Relaxed surfaces of Zr2TiC3 (P-3m1)

Miller indices refer to the conventional cell with roughly a = 3.3 Å, c = 7.9 Å. A slab's termination, or an adsorbate's site, needn't be the most stable one. Unless it was free, the lattice is the bulk crystal's, which may come from another functional.

A (10-12) slab (12 C, 4 Ti and 8 Zr atoms), relaxed in r2SCAN:
24
Lattice="3.2528 0 0 0 9.7278 0 0 0 22.0118" pbc="T T F"
C 0 3.238 7.505
Zr 1.626 1.552 7.559
Zr 1.626 4.916 7.624
C 0 9.589 7.569
C 0 6.562 7.663
Ti 1.626 8.051 7.775
C 1.626 1.6 9.817
Zr 0 3.267 9.853
C 1.626 4.925 9.885
Ti 0 6.45 9.9
C 1.626 7.996 9.852
Zr 0 9.668 9.869
Zr 1.626 1.63 12.143
Ti 1.626 4.848 12.112
C 0 6.373 12.127
C 0 3.302 12.159
Zr 1.626 8.031 12.159
C 0 9.698 12.195
Ti 0 3.247 14.237
C 1.626 4.736 14.349
C 1.626 1.709 14.443
Zr 0 6.382 14.388
Zr 0 0.018 14.453
C 1.626 8.06 14.507

A (10-12) slab with O added as an adsorbate (24 C, 1 O, 8 Ti and 16 Zr atoms), relaxed in r2SCAN with the first 24 atoms held:
49
Lattice="6.5056 0 0 0 9.7278 0 0 0 22.0118" pbc="T T F"
Zr 1.626 1.552 6.309
Zr 4.879 1.552 6.309
C 0 3.238 6.255
C 3.253 3.238 6.255
C 0 9.589 6.319
C 3.253 9.589 6.319
Zr 1.626 4.916 6.374
Zr 4.879 4.916 6.374
C 0 6.562 6.413
C 3.253 6.562 6.413
Ti 1.626 8.051 6.525
Ti 4.879 8.051 6.525
C 1.626 1.6 8.567
C 4.879 1.6 8.567
Zr 0 3.267 8.603
Zr 3.253 3.267 8.603
C 1.626 4.925 8.635
C 4.879 4.925 8.635
Ti 0 6.45 8.65
Ti 3.253 6.45 8.65
C 1.626 7.996 8.602
C 4.879 7.996 8.602
Zr 0 9.668 8.619
Zr 3.253 9.668 8.619
Ti 4.879 4.871 10.836
Zr 1.626 1.616 10.934
Zr 4.879 1.623 10.888
C 0.001 3.303 10.916
C 3.251 3.303 10.916
Ti 1.626 4.853 10.857
C 3.257 6.376 10.87
C 6.501 6.376 10.87
Zr 1.626 8.042 10.911
Zr 4.879 8.043 10.906
C 3.259 9.7 10.941
C 6.5 9.7 10.941
Ti 3.315 3.3 12.962
Ti 6.443 3.3 12.962
C 1.626 4.747 13.09
C 4.879 4.733 13.077
Zr 0.006 6.397 13.13
Zr 3.247 6.397 13.13
Zr 3.259 0.002 13.238
Zr 6.499 0.002 13.239
C 1.626 1.729 13.228
C 4.879 1.71 13.188
C 1.626 7.995 13.207
C 4.879 8.073 13.261
O 1.626 1.012 14.404

A (10-12) slab with O added as an adsorbate (24 C, 1 O, 8 Ti and 16 Zr atoms), relaxed in r2SCAN with the first 24 atoms held:
49
Lattice="6.5056 0 0 0 9.7278 0 0 0 22.0118" pbc="T T F"
Zr 1.626 1.552 6.309
Zr 4.879 1.552 6.309
C 0 3.238 6.255
C 3.253 3.238 6.255
C 0 9.589 6.319
C 3.253 9.589 6.319
Zr 1.626 4.916 6.374
Zr 4.879 4.916 6.374
C 0 6.562 6.413
C 3.253 6.562 6.413
Ti 1.626 8.051 6.525
Ti 4.879 8.051 6.525
C 1.626 1.6 8.567
C 4.879 1.6 8.567
Zr 0 3.267 8.603
Zr 3.253 3.267 8.603
C 1.626 4.925 8.635
C 4.879 4.925 8.635
Ti 0 6.45 8.65
Ti 3.253 6.45 8.65
C 1.626 7.996 8.602
C 4.879 7.996 8.602
Zr 0 9.668 8.619
Zr 3.253 9.668 8.619
Zr 1.626 1.632 10.885
Zr 4.879 1.647 10.878
C 3.258 3.303 10.901
C 6.5 3.303 10.901
Ti 1.626 4.854 10.87
Ti 4.879 4.861 10.857
C 3.26 6.377 10.875
C 6.498 6.377 10.875
Zr 1.626 8.013 10.935
Zr 4.879 8.031 10.914
C 0.004 9.701 10.963
C 3.249 9.701 10.963
Ti 0.008 3.264 12.971
Ti 3.244 3.264 12.971
C 1.626 4.668 13.028
C 4.879 4.747 13.093
Zr 3.287 0.08 13.192
Zr 6.472 0.08 13.192
C 1.626 1.708 13.187
C 4.879 1.698 13.186
Zr 3.258 6.376 13.179
Zr 6.501 6.376 13.179
C 4.879 8.049 13.253
C 1.626 8.087 13.294
O 1.626 7.247 14.414
